Relaxed structures from a DFT study of the etch step (*O)2SiF2 + HCl(g) → (*O)SiClF2 + *OH (HCl breaking the Si-O back bond) on amorphous SiO2 with 4.1 F per nm²

They can include metastable forms, forms that only their symmetry keeps from distorting, and reference structures, such as a clean host or a free molecule. Many lattices were held, and may come from another functional. Learned potentials proposed many of the starting structures, and made any amorphous part.

A slab (1 Cl, 6 F, 7 H, 54 O and 29 Si atoms), relaxed in r2SCAN+rVV10 with the first 34 atoms held:
97
Lattice="12.0481 0 0 -0.1842 12.0409 0 0 0 25" pbc="T T F"
H 6.495 8.504 6
H 1.397 2.37 6.221
H 5.891 4.253 6.189
H 11.44 11.547 6.235
O 0.269 11.591 6.618
O 0.771 2.226 6.933
O 8.161 3.645 7.092
H 10.633 4.226 7.212
Si 6.606 3.958 7.436
Si 6.571 8.685 7.449
Si 0.771 0.764 7.654
O 7.192 10.182 7.744
H 2.94 4.14 7.884
Si 9.444 3.98 8.027
O 5.941 2.668 8.148
O 7.549 7.546 8.092
O 5.076 8.57 8.086
O 2.237 0.405 8.21
O 6.488 5.182 8.481
O 9.145 0.083 8.704
O 11.695 0.874 8.784
O 9.067 5.368 8.81
O 3.884 10.753 8.875
O 9.703 2.679 8.951
Si 7.654 6.183 8.968
Si 7.948 10.878 9.001
Si 3.326 0.06 9.347
Si 10.2 1.178 9.301
Si 4.285 9.267 9.312
O 8.806 9.659 9.647
O 2.968 8.441 9.835
O 6.863 11.426 10.101
O 5.329 9.28 10.562
O 2.308 11.819 10.685
Si 3.013 4.297 9.329
O 3.006 5.893 9.467
O 4.471 1.164 9.659
Si 5.359 2.517 9.662
O 4.384 3.751 9.989
O 1.804 3.588 10.146
O 7.304 6.457 10.518
Si 2.844 7.024 10.577
O 6.535 2.619 10.787
O 10.346 1.099 10.903
Si 9.181 9.478 11.223
O 1.399 6.796 11.283
O 11.734 3.287 11.546
O 10.66 10.019 11.498
O 4.124 7.036 11.588
Si 1.304 3.317 11.667
O 9.005 7.961 11.737
Si 7.104 11.496 11.708
O 9.045 3.186 11.753
Si 10.459 2.372 11.911
Si 4.968 8.398 11.921
Si 7.615 2.442 11.98
Si 7.661 7.08 11.957
Si 1.998 0.291 12.133
O 7.964 0.867 12.057
O 8.139 10.341 12.103
O 1.959 1.924 12.213
O 0.312 11.816 12.343
O 6.404 7.952 12.524
O 1.713 4.58 12.632
Si 1.175 6.118 12.748
O 5.845 11.367 12.727
Si 11.408 10.61 12.802
O 4 9.266 12.878
O 7.98 5.921 13.027
O 0.227 9.358 13.342
O 2.739 11.616 13.258
O 10.722 1.842 13.402
O 11.707 6.104 13.352
O 7.104 2.806 13.479
O 1.926 7.189 13.727
O 10.353 11.265 13.861
Si 3.349 10.282 13.961
Si 1.13 8.479 14.364
Si 5.884 11.392 14.367
Si 10.281 0.716 14.464
Si 8.535 5.674 14.509
F 9.187 4.238 14.575
Si 7.391 1.921 14.823
F 7.102 10.496 14.836
O 6.204 0.834 14.946
O 8.755 1.053 14.859
Si 11.291 6.495 14.893
O 9.693 6.721 14.919
O 2.268 9.498 14.884
O 4.536 10.755 14.942
O 0.065 7.804 15.391
F 7.359 5.763 15.534
F 11.18 0.869 15.74
F 11.661 5.295 15.838
H 8.624 9.836 16.034
F 7.311 2.877 16.058
Cl 9.583 9.827 16.884

A slab (1 Cl, 6 F, 7 H, 54 O and 29 Si atoms), relaxed in r2SCAN+rVV10 with the first 34 atoms held:
97
Lattice="12.0481 0 0 -0.1842 12.0409 0 0 0 25" pbc="T T F"
H 6.495 8.504 6
H 1.397 2.37 6.221
H 5.891 4.253 6.189
H 11.44 11.547 6.235
O 0.269 11.591 6.618
O 0.771 2.226 6.933
O 8.161 3.645 7.092
H 10.633 4.226 7.212
Si 6.606 3.958 7.436
Si 6.571 8.685 7.449
Si 0.771 0.764 7.654
O 7.192 10.182 7.744
H 2.94 4.14 7.884
Si 9.444 3.98 8.027
O 5.941 2.668 8.148
O 7.549 7.546 8.092
O 5.076 8.57 8.086
O 2.237 0.405 8.21
O 6.488 5.182 8.481
O 9.145 0.083 8.704
O 11.695 0.874 8.784
O 9.067 5.368 8.81
O 3.884 10.753 8.875
O 9.703 2.679 8.951
Si 7.654 6.183 8.968
Si 7.948 10.878 9.001
Si 3.326 0.06 9.347
Si 10.2 1.178 9.301
Si 4.285 9.267 9.312
O 8.806 9.659 9.647
O 2.968 8.441 9.835
O 6.863 11.426 10.101
O 5.329 9.28 10.562
O 2.308 11.819 10.685
Si 3.014 4.298 9.332
O 2.999 5.893 9.472
O 4.472 1.166 9.661
Si 5.363 2.518 9.669
O 4.388 3.755 9.989
O 1.812 3.588 10.159
O 7.278 6.452 10.514
Si 2.837 7.025 10.584
O 6.524 2.62 10.82
O 10.338 1.078 10.902
Si 9.189 9.447 11.22
O 1.394 6.799 11.293
O 11.727 3.266 11.537
O 10.683 9.945 11.514
O 4.121 7.038 11.591
O 9.052 3.177 11.739
Si 1.295 3.315 11.674
O 8.972 7.93 11.719
Si 7.118 11.479 11.705
Si 10.456 2.353 11.905
Si 4.941 8.417 11.915
Si 7.625 2.438 11.997
Si 7.608 7.092 11.954
Si 1.997 0.284 12.137
O 7.948 0.859 12.077
O 8.181 10.351 12.096
O 1.941 1.917 12.221
O 0.321 11.777 12.341
O 6.385 8.019 12.509
O 1.663 4.581 12.649
O 5.859 11.307 12.713
Si 1.157 6.132 12.764
O 3.951 9.281 12.848
Si 11.433 10.557 12.807
O 7.755 5.935 13.07
O 2.747 11.636 13.276
O 10.707 1.817 13.399
O 11.687 6.171 13.362
O 0.269 9.327 13.371
O 7.216 2.809 13.529
O 1.963 7.174 13.73
O 10.383 11.217 13.874
Si 3.361 10.295 13.963
Si 1.195 8.463 14.392
Si 5.924 11.344 14.351
Si 10.3 0.674 14.456
F 5.901 4.946 14.603
Si 7.254 5.745 14.589
O 9.732 7.41 14.585
Si 7.42 1.864 14.845
Si 11.164 6.709 14.818
F 7.159 10.496 14.838
O 6.211 0.805 14.889
O 8.782 0.992 14.892
O 2.306 9.506 14.91
O 4.574 10.717 14.932
F 8.37 4.943 15.341
H 9.379 7.988 15.269
O 0.171 7.789 15.455
Cl 6.843 7.427 15.636
F 11.213 0.83 15.726
F 11.089 5.49 15.804
F 7.315 2.739 16.136

A slab (1 Cl, 6 F, 7 H, 54 O and 29 Si atoms), relaxed in r2SCAN+rVV10 with the first 34 atoms held:
97
Lattice="12.0481 0 0 -0.1842 12.0409 0 0 0 25" pbc="T T F"
H 6.495 8.504 6
H 1.397 2.37 6.221
H 5.891 4.253 6.189
H 11.44 11.547 6.235
O 0.269 11.591 6.618
O 0.771 2.226 6.933
O 8.161 3.645 7.092
H 10.633 4.226 7.212
Si 6.606 3.958 7.436
Si 6.571 8.685 7.449
Si 0.771 0.764 7.654
O 7.192 10.182 7.744
H 2.94 4.14 7.884
Si 9.444 3.98 8.027
O 5.941 2.668 8.148
O 7.549 7.546 8.092
O 5.076 8.57 8.086
O 2.237 0.405 8.21
O 6.488 5.182 8.481
O 9.145 0.083 8.704
O 11.695 0.874 8.784
O 9.067 5.368 8.81
O 3.884 10.753 8.875
O 9.703 2.679 8.951
Si 7.654 6.183 8.968
Si 7.948 10.878 9.001
Si 3.326 0.06 9.347
Si 10.2 1.178 9.301
Si 4.285 9.267 9.312
O 8.806 9.659 9.647
O 2.968 8.441 9.835
O 6.863 11.426 10.101
O 5.329 9.28 10.562
O 2.308 11.819 10.685
Si 3.014 4.297 9.329
O 3.006 5.893 9.463
O 4.471 1.164 9.659
Si 5.359 2.517 9.661
O 4.384 3.75 9.989
O 1.806 3.588 10.146
O 7.309 6.454 10.52
Si 2.848 7.023 10.575
O 6.541 2.62 10.779
O 10.351 1.099 10.903
Si 9.182 9.482 11.223
O 1.403 6.795 11.284
O 10.66 10.027 11.499
O 11.741 3.285 11.556
O 4.128 7.035 11.582
O 9.052 3.189 11.743
Si 1.312 3.316 11.669
O 9.009 7.964 11.737
Si 7.103 11.497 11.709
Si 10.462 2.371 11.91
Si 4.97 8.395 11.921
Si 7.62 2.446 11.971
Si 7.664 7.084 11.956
Si 2.003 0.291 12.135
O 7.965 0.87 12.055
O 8.141 10.345 12.102
O 1.966 1.924 12.215
O 0.315 11.823 12.351
O 6.406 7.95 12.523
O 1.721 4.58 12.633
Si 1.188 6.119 12.75
O 5.845 11.367 12.727
Si 11.408 10.617 12.804
O 4.001 9.262 12.877
O 7.997 5.928 13.03
O 0.227 9.364 13.345
O 2.744 11.614 13.258
O 10.715 1.841 13.404
O 11.719 6.097 13.359
O 7.12 2.819 13.468
O 1.927 7.197 13.727
O 10.354 11.263 13.873
Si 3.359 10.283 13.962
Cl 4.45 4.724 14.347
Si 1.137 8.487 14.362
Si 5.896 11.393 14.37
Si 10.264 0.718 14.462
Si 8.566 5.672 14.501
F 9.209 4.234 14.574
Si 7.376 1.928 14.811
F 7.126 10.535 14.847
O 6.186 0.85 14.93
O 8.743 1.065 14.866
Si 11.314 6.493 14.898
O 9.714 6.714 14.938
O 2.272 9.504 14.886
O 4.546 10.75 14.941
H 5.47 4.965 15.087
O 0.068 7.815 15.394
F 7.384 5.748 15.535
F 11.147 0.857 15.755
F 11.69 5.298 15.848
F 7.285 2.898 16.039

A slab (1 Cl, 6 F, 7 H, 54 O and 29 Si atoms), relaxed in r2SCAN+rVV10 with the first 34 atoms held:
97
Lattice="12.0481 0 0 -0.1842 12.0409 0 0 0 25" pbc="T T F"
H 6.495 8.504 6
H 1.397 2.37 6.221
H 5.891 4.253 6.189
H 11.44 11.547 6.235
O 0.269 11.591 6.618
O 0.771 2.226 6.933
O 8.161 3.645 7.092
H 10.633 4.226 7.212
Si 6.606 3.958 7.436
Si 6.571 8.685 7.449
Si 0.771 0.764 7.654
O 7.192 10.182 7.744
H 2.94 4.14 7.884
Si 9.444 3.98 8.027
O 5.941 2.668 8.148
O 7.549 7.546 8.092
O 5.076 8.57 8.086
O 2.237 0.405 8.21
O 6.488 5.182 8.481
O 9.145 0.083 8.704
O 11.695 0.874 8.784
O 9.067 5.368 8.81
O 3.884 10.753 8.875
O 9.703 2.679 8.951
Si 7.654 6.183 8.968
Si 7.948 10.878 9.001
Si 3.326 0.06 9.347
Si 10.2 1.178 9.301
Si 4.285 9.267 9.312
O 8.806 9.659 9.647
O 2.968 8.441 9.835
O 6.863 11.426 10.101
O 5.329 9.28 10.562
O 2.308 11.819 10.685
Si 3.01 4.295 9.329
O 2.992 5.89 9.464
O 4.471 1.165 9.66
Si 5.355 2.519 9.66
O 4.384 3.754 9.988
O 1.807 3.574 10.142
O 7.313 6.446 10.524
Si 2.847 7.023 10.575
O 6.535 2.623 10.785
O 10.337 1.089 10.903
Si 9.185 9.475 11.222
O 1.403 6.805 11.287
O 11.733 3.271 11.535
O 10.665 10.014 11.498
O 4.133 7.034 11.571
Si 1.304 3.308 11.663
O 9.009 7.958 11.736
Si 7.101 11.487 11.71
O 9.047 3.178 11.763
Si 10.462 2.36 11.911
Si 4.972 8.392 11.919
Si 7.615 2.436 11.97
Si 7.664 7.079 11.962
Si 2.003 0.285 12.137
O 7.952 0.864 12.066
O 8.149 10.345 12.101
O 1.959 1.918 12.216
O 0.318 11.809 12.349
O 6.41 7.956 12.518
O 1.689 4.576 12.622
Si 1.178 6.118 12.745
O 5.846 11.351 12.729
Si 11.417 10.599 12.802
O 3.999 9.253 12.877
O 7.987 5.932 13.049
O 11.709 6.114 13.348
O 0.24 9.347 13.338
O 2.747 11.609 13.258
O 10.732 1.828 13.401
O 7.093 2.81 13.474
O 1.934 7.176 13.736
H 5.624 4.105 13.819
O 10.366 11.248 13.874
Si 3.36 10.275 13.962
Cl 4.614 4.861 14.077
Si 1.145 8.474 14.364
Si 5.9 11.375 14.373
Si 10.28 0.703 14.457
Si 8.551 5.689 14.529
F 9.188 4.243 14.581
O 8.753 1.055 14.844
Si 7.387 1.909 14.82
F 7.132 10.52 14.848
O 6.195 0.833 14.931
Si 11.313 6.493 14.894
O 9.719 6.722 14.941
O 2.276 9.495 14.887
O 4.548 10.74 14.943
O 0.075 7.81 15.397
F 7.4 5.778 15.579
F 11.151 0.848 15.756
F 11.702 5.29 15.828
F 7.303 2.878 16.044

A slab (1 Cl, 6 F, 7 H, 54 O and 29 Si atoms), relaxed in r2SCAN+rVV10 with the first 34 atoms held:
97
Lattice="12.0481 0 0 -0.1842 12.0409 0 0 0 25" pbc="T T F"
H 6.495 8.504 6
H 1.397 2.37 6.221
H 5.891 4.253 6.189
H 11.44 11.547 6.235
O 0.269 11.591 6.618
O 0.771 2.226 6.933
O 8.161 3.645 7.092
H 10.633 4.226 7.212
Si 6.606 3.958 7.436
Si 6.571 8.685 7.449
Si 0.771 0.764 7.654
O 7.192 10.182 7.744
H 2.94 4.14 7.884
Si 9.444 3.98 8.027
O 5.941 2.668 8.148
O 7.549 7.546 8.092
O 5.076 8.57 8.086
O 2.237 0.405 8.21
O 6.488 5.182 8.481
O 9.145 0.083 8.704
O 11.695 0.874 8.784
O 9.067 5.368 8.81
O 3.884 10.753 8.875
O 9.703 2.679 8.951
Si 7.654 6.183 8.968
Si 7.948 10.878 9.001
Si 3.326 0.06 9.347
Si 10.2 1.178 9.301
Si 4.285 9.267 9.312
O 8.806 9.659 9.647
O 2.968 8.441 9.835
O 6.863 11.426 10.101
O 5.329 9.28 10.562
O 2.308 11.819 10.685
Si 3.012 4.297 9.329
O 3.006 5.893 9.468
O 4.471 1.164 9.659
Si 5.359 2.516 9.662
O 4.383 3.75 9.989
O 1.805 3.588 10.147
O 7.304 6.458 10.518
Si 2.845 7.024 10.578
O 6.534 2.619 10.789
O 10.345 1.098 10.902
Si 9.181 9.479 11.223
O 1.401 6.798 11.286
O 11.734 3.284 11.547
O 10.66 10.021 11.497
O 4.125 7.035 11.589
Si 1.304 3.316 11.668
O 9.006 7.962 11.737
Si 7.104 11.497 11.708
O 9.045 3.187 11.752
Si 10.457 2.371 11.911
Si 4.969 8.398 11.921
Si 7.614 2.443 11.981
Si 7.662 7.081 11.956
Si 1.999 0.291 12.133
O 7.963 0.868 12.059
O 8.14 10.343 12.103
O 1.961 1.924 12.214
O 0.312 11.819 12.343
O 6.405 7.953 12.523
O 1.71 4.58 12.633
Si 1.175 6.119 12.749
O 5.845 11.366 12.726
Si 11.409 10.612 12.801
O 3.999 9.264 12.877
O 7.981 5.921 13.026
O 11.705 6.105 13.35
O 0.23 9.36 13.339
O 2.739 11.614 13.258
O 10.717 1.842 13.402
O 7.106 2.806 13.481
O 1.923 7.187 13.732
O 10.355 11.264 13.863
Si 3.349 10.28 13.962
Si 1.129 8.48 14.364
Si 5.884 11.392 14.367
Si 10.281 0.716 14.466
Si 8.529 5.681 14.512
F 9.174 4.243 14.591
Si 7.39 1.921 14.826
F 7.106 10.504 14.838
O 6.201 0.836 14.942
O 8.754 1.052 14.864
Si 11.287 6.498 14.889
O 9.69 6.726 14.918
O 2.267 9.497 14.886
O 4.537 10.752 14.94
O 0.06 7.808 15.389
F 7.35 5.785 15.532
F 11.186 0.874 15.738
F 11.658 5.296 15.834
F 7.305 2.875 16.062
H 8.637 9.884 16.079
Cl 9.59 9.949 16.931

A slab (1 Cl, 6 F, 7 H, 54 O and 29 Si atoms), relaxed in r2SCAN+rVV10 with the first 34 atoms held:
97
Lattice="12.0481 0 0 -0.1842 12.0409 0 0 0 25" pbc="T T F"
H 6.495 8.504 6
H 1.397 2.37 6.221
H 5.891 4.253 6.189
H 11.44 11.547 6.235
O 0.269 11.591 6.618
O 0.771 2.226 6.933
O 8.161 3.645 7.092
H 10.633 4.226 7.212
Si 6.606 3.958 7.436
Si 6.571 8.685 7.449
Si 0.771 0.764 7.654
O 7.192 10.182 7.744
H 2.94 4.14 7.884
Si 9.444 3.98 8.027
O 5.941 2.668 8.148
O 7.549 7.546 8.092
O 5.076 8.57 8.086
O 2.237 0.405 8.21
O 6.488 5.182 8.481
O 9.145 0.083 8.704
O 11.695 0.874 8.784
O 9.067 5.368 8.81
O 3.884 10.753 8.875
O 9.703 2.679 8.951
Si 7.654 6.183 8.968
Si 7.948 10.878 9.001
Si 3.326 0.06 9.347
Si 10.2 1.178 9.301
Si 4.285 9.267 9.312
O 8.806 9.659 9.647
O 2.968 8.441 9.835
O 6.863 11.426 10.101
O 5.329 9.28 10.562
O 2.308 11.819 10.685
Si 3.013 4.296 9.329
O 3.004 5.892 9.469
O 4.47 1.164 9.659
Si 5.36 2.516 9.662
O 4.384 3.75 9.989
O 1.806 3.586 10.147
O 7.307 6.459 10.519
Si 2.847 7.024 10.579
O 6.538 2.62 10.783
O 10.346 1.097 10.903
Si 9.181 9.483 11.223
O 1.401 6.799 11.288
O 11.736 3.28 11.549
O 10.659 10.029 11.496
O 4.127 7.034 11.588
Si 1.306 3.312 11.667
O 9.011 7.966 11.739
Si 7.099 11.496 11.71
O 9.047 3.184 11.756
Si 10.459 2.367 11.913
Si 4.971 8.397 11.922
Si 7.614 2.443 11.979
Si 7.666 7.085 11.955
Si 2.003 0.289 12.136
O 7.96 0.868 12.058
O 8.139 10.345 12.101
O 1.965 1.923 12.215
O 0.315 11.821 12.348
O 6.407 7.95 12.522
O 1.709 4.578 12.633
Si 1.173 6.116 12.747
O 5.839 11.367 12.724
Si 11.409 10.615 12.802
O 3.996 9.259 12.876
O 7.998 5.923 13.02
O 11.699 6.1 13.347
O 0.229 9.36 13.335
O 2.742 11.611 13.259
O 10.724 1.835 13.403
O 7.098 2.814 13.474
O 1.914 7.182 13.738
O 10.359 11.258 13.875
Si 3.357 10.279 13.964
Si 1.128 8.484 14.362
Si 5.897 11.386 14.37
Si 10.267 0.714 14.463
Si 8.535 5.663 14.504
F 9.2 4.235 14.571
O 8.743 1.062 14.849
Si 7.375 1.924 14.819
F 7.132 10.526 14.824
O 6.186 0.842 14.932
Si 11.298 6.49 14.888
O 9.694 6.713 14.942
O 2.267 9.497 14.884
O 4.546 10.744 14.941
O 0.044 7.818 15.383
F 7.357 5.755 15.524
F 11.148 0.861 15.754
F 11.682 5.297 15.836
F 7.302 2.882 16.053
H 8.866 8.15 16.441
Cl 8.204 8.584 17.448

A slab (1 Cl, 6 F, 7 H, 54 O and 29 Si atoms), relaxed in r2SCAN+rVV10 with the first 34 atoms held:
97
Lattice="12.0481 0 0 -0.1842 12.0409 0 0 0 25" pbc="T T F"
H 6.495 8.504 6
H 1.397 2.37 6.221
H 5.891 4.253 6.189
H 11.44 11.547 6.235
O 0.269 11.591 6.618
O 0.771 2.226 6.933
O 8.161 3.645 7.092
H 10.633 4.226 7.212
Si 6.606 3.958 7.436
Si 6.571 8.685 7.449
Si 0.771 0.764 7.654
O 7.192 10.182 7.744
H 2.94 4.14 7.884
Si 9.444 3.98 8.027
O 5.941 2.668 8.148
O 7.549 7.546 8.092
O 5.076 8.57 8.086
O 2.237 0.405 8.21
O 6.488 5.182 8.481
O 9.145 0.083 8.704
O 11.695 0.874 8.784
O 9.067 5.368 8.81
O 3.884 10.753 8.875
O 9.703 2.679 8.951
Si 7.654 6.183 8.968
Si 7.948 10.878 9.001
Si 3.326 0.06 9.347
Si 10.2 1.178 9.301
Si 4.285 9.267 9.312
O 8.806 9.659 9.647
O 2.968 8.441 9.835
O 6.863 11.426 10.101
O 5.329 9.28 10.562
O 2.308 11.819 10.685
Si 3.015 4.295 9.33
O 2.996 5.889 9.476
O 4.471 1.165 9.662
Si 5.36 2.517 9.66
O 4.387 3.751 9.991
O 1.813 3.567 10.144
O 7.284 6.458 10.503
Si 2.837 7.026 10.582
O 6.547 2.622 10.778
O 10.355 1.109 10.904
Si 9.174 9.459 11.224
O 1.383 6.792 11.28
O 10.654 9.998 11.531
O 11.742 3.297 11.554
O 4.113 7.04 11.594
Si 1.315 3.308 11.666
O 9.008 7.931 11.684
Si 7.113 11.5 11.711
O 9.061 3.216 11.762
Si 10.471 2.377 11.909
Si 4.99 8.384 11.924
O 7.99 0.877 12.038
Si 7.626 2.446 11.966
Si 7.672 7.045 11.958
Si 1.994 0.271 12.138
O 8.134 10.333 12.1
O 1.942 1.906 12.221
O 0.318 11.775 12.368
O 6.415 7.918 12.523
O 1.729 4.575 12.623
Si 1.18 6.11 12.746
O 5.866 11.413 12.749
H 8.62 5.207 12.794
Si 11.393 10.587 12.839
O 4.047 9.267 12.895
O 7.968 5.878 13.026
O 2.75 11.604 13.251
O 10.713 1.858 13.41
O 11.728 6.065 13.412
O 0.177 9.335 13.436
O 7.147 2.843 13.462
O 1.943 7.19 13.704
O 10.344 11.274 13.887
Si 3.379 10.283 13.964
Si 1.155 8.459 14.391
Si 5.891 11.454 14.393
Si 10.261 0.727 14.467
F 8.654 8.441 14.459
Si 7.388 1.971 14.818
O 6.173 0.919 14.948
O 8.74 1.084 14.859
O 2.296 9.488 14.879
F 7.117 10.618 14.911
O 4.542 10.798 14.95
Si 11.484 6.336 15.016
O 9.919 6.383 15.357
O 0.172 7.724 15.464
Si 8.778 7.469 15.691
F 11.144 0.887 15.757
F 0.068 5.128 15.8
F 7.373 2.971 16.021
Cl 7.03 6.611 16.121
F 9.238 8.345 16.912

A slab (1 Cl, 6 F, 7 H, 54 O and 29 Si atoms), relaxed in r2SCAN+rVV10 with the first 34 atoms held:
97
Lattice="12.0481 0 0 -0.1842 12.0409 0 0 0 25" pbc="T T F"
H 6.495 8.504 6
H 1.397 2.37 6.221
H 5.891 4.253 6.189
H 11.44 11.547 6.235
O 0.269 11.591 6.618
O 0.771 2.226 6.933
O 8.161 3.645 7.092
H 10.633 4.226 7.212
Si 6.606 3.958 7.436
Si 6.571 8.685 7.449
Si 0.771 0.764 7.654
O 7.192 10.182 7.744
H 2.94 4.14 7.884
Si 9.444 3.98 8.027
O 5.941 2.668 8.148
O 7.549 7.546 8.092
O 5.076 8.57 8.086
O 2.237 0.405 8.21
O 6.488 5.182 8.481
O 9.145 0.083 8.704
O 11.695 0.874 8.784
O 9.067 5.368 8.81
O 3.884 10.753 8.875
O 9.703 2.679 8.951
Si 7.654 6.183 8.968
Si 7.948 10.878 9.001
Si 3.326 0.06 9.347
Si 10.2 1.178 9.301
Si 4.285 9.267 9.312
O 8.806 9.659 9.647
O 2.968 8.441 9.835
O 6.863 11.426 10.101
O 5.329 9.28 10.562
O 2.308 11.819 10.685
Si 3.017 4.297 9.329
O 2.996 5.891 9.476
O 4.469 1.167 9.661
Si 5.358 2.518 9.658
O 4.391 3.756 9.991
O 1.819 3.567 10.142
O 7.273 6.462 10.504
Si 2.832 7.027 10.582
O 6.542 2.622 10.775
O 10.357 1.091 10.903
Si 9.172 9.458 11.226
O 1.378 6.794 11.279
O 11.748 3.287 11.535
O 10.651 9.993 11.539
O 4.106 7.042 11.598
O 9.068 3.191 11.706
Si 1.316 3.309 11.662
O 9.002 7.932 11.692
Si 7.107 11.499 11.711
Si 10.473 2.376 11.893
Si 7.639 2.458 11.948
Si 4.98 8.391 11.923
Si 7.67 7.048 11.957
Si 1.99 0.275 12.136
O 7.96 0.88 12.068
O 8.134 10.338 12.1
O 1.946 1.909 12.221
O 0.314 11.78 12.365
O 6.403 7.919 12.523
O 1.725 4.579 12.62
Si 1.174 6.115 12.746
O 5.85 11.391 12.735
Si 11.388 10.595 12.843
O 4.038 9.27 12.898
O 8.084 5.906 13.013
O 2.742 11.607 13.253
O 10.713 1.87 13.4
O 7.167 2.901 13.445
H 7.417 5.367 13.45
O 11.73 6.073 13.42
O 0.175 9.348 13.45
O 1.942 7.199 13.699
O 10.337 11.289 13.886
Si 3.374 10.289 13.967
Si 1.155 8.464 14.394
Si 5.884 11.467 14.375
Si 10.259 0.746 14.46
F 8.766 8.504 14.464
Si 7.387 1.997 14.79
O 6.169 0.947 14.89
O 8.739 1.114 14.858
O 2.298 9.492 14.886
F 7.114 10.644 14.909
O 4.539 10.815 14.948
Si 11.49 6.337 15.022
O 9.931 6.39 15.394
O 0.177 7.728 15.471
Si 8.763 7.462 15.642
F 7.381 6.72 15.669
F 11.137 0.901 15.754
F 0.076 5.131 15.807
F 7.341 2.996 15.996
Cl 9.007 8.45 17.369

A slab (1 Cl, 6 F, 7 H, 54 O and 29 Si atoms), relaxed in r2SCAN+rVV10 with the first 34 atoms held:
97
Lattice="12.0481 0 0 -0.1842 12.0409 0 0 0 25" pbc="T T F"
H 6.495 8.504 6
H 1.397 2.37 6.221
H 5.891 4.253 6.189
H 11.44 11.547 6.236
O 0.269 11.59 6.618
O 0.771 2.226 6.933
O 8.161 3.645 7.092
H 10.634 4.226 7.212
Si 6.606 3.958 7.436
Si 6.571 8.685 7.449
Si 0.771 0.764 7.654
O 7.192 10.182 7.744
H 2.94 4.14 7.884
Si 9.444 3.98 8.027
O 5.941 2.668 8.148
O 7.549 7.546 8.092
O 5.076 8.57 8.086
O 2.237 0.405 8.21
O 6.488 5.182 8.481
O 9.145 0.083 8.704
O 11.695 0.874 8.784
O 9.067 5.368 8.81
O 3.884 10.753 8.875
O 9.703 2.679 8.951
Si 7.654 6.183 8.968
Si 7.948 10.878 9
Si 3.326 0.06 9.346
Si 10.2 1.178 9.301
Si 4.285 9.267 9.312
O 8.806 9.659 9.647
O 2.968 8.441 9.835
O 6.863 11.426 10.101
O 5.329 9.28 10.562
O 2.308 11.819 10.685
Si 3.017 4.298 9.329
O 2.993 5.892 9.479
O 4.468 1.167 9.662
Si 5.357 2.518 9.658
O 4.391 3.758 9.991
O 1.82 3.567 10.143
O 7.274 6.459 10.505
Si 2.831 7.028 10.584
O 6.541 2.622 10.776
O 10.357 1.091 10.904
Si 9.174 9.46 11.226
O 1.377 6.797 11.282
O 11.748 3.289 11.533
O 10.653 9.996 11.537
O 4.107 7.042 11.6
O 9.067 3.192 11.705
Si 1.316 3.311 11.663
O 9.005 7.933 11.69
Si 7.107 11.498 11.711
Si 10.473 2.378 11.892
Si 7.639 2.457 11.946
Si 4.983 8.389 11.923
Si 7.675 7.047 11.957
Si 1.993 0.277 12.136
O 7.96 0.88 12.068
O 8.136 10.338 12.099
O 1.948 1.911 12.222
O 0.316 11.783 12.365
O 6.406 7.916 12.521
O 1.722 4.581 12.622
O 5.852 11.39 12.736
Si 1.172 6.117 12.75
Si 11.39 10.597 12.841
O 4.043 9.269 12.9
O 8.099 5.908 13.011
O 2.747 11.609 13.252
O 10.714 1.874 13.399
O 7.169 2.906 13.443
H 7.45 5.312 13.398
O 11.729 6.077 13.427
O 0.179 9.351 13.447
O 1.943 7.2 13.702
O 10.34 11.293 13.884
Si 3.378 10.291 13.966
Si 1.157 8.469 14.395
Si 5.886 11.469 14.376
Si 10.262 0.75 14.459
F 8.768 8.518 14.45
Si 7.39 1.999 14.789
O 6.171 0.95 14.887
O 8.741 1.118 14.855
O 2.301 9.495 14.886
F 7.116 10.647 14.912
O 4.542 10.816 14.949
Si 11.487 6.348 15.028
O 9.929 6.415 15.406
O 0.18 7.737 15.473
Si 8.809 7.535 15.677
F 11.14 0.907 15.753
F 0.069 5.142 15.817
F 7.342 2.998 15.994
Cl 7.01 6.712 16.002
F 9.203 8.389 16.933
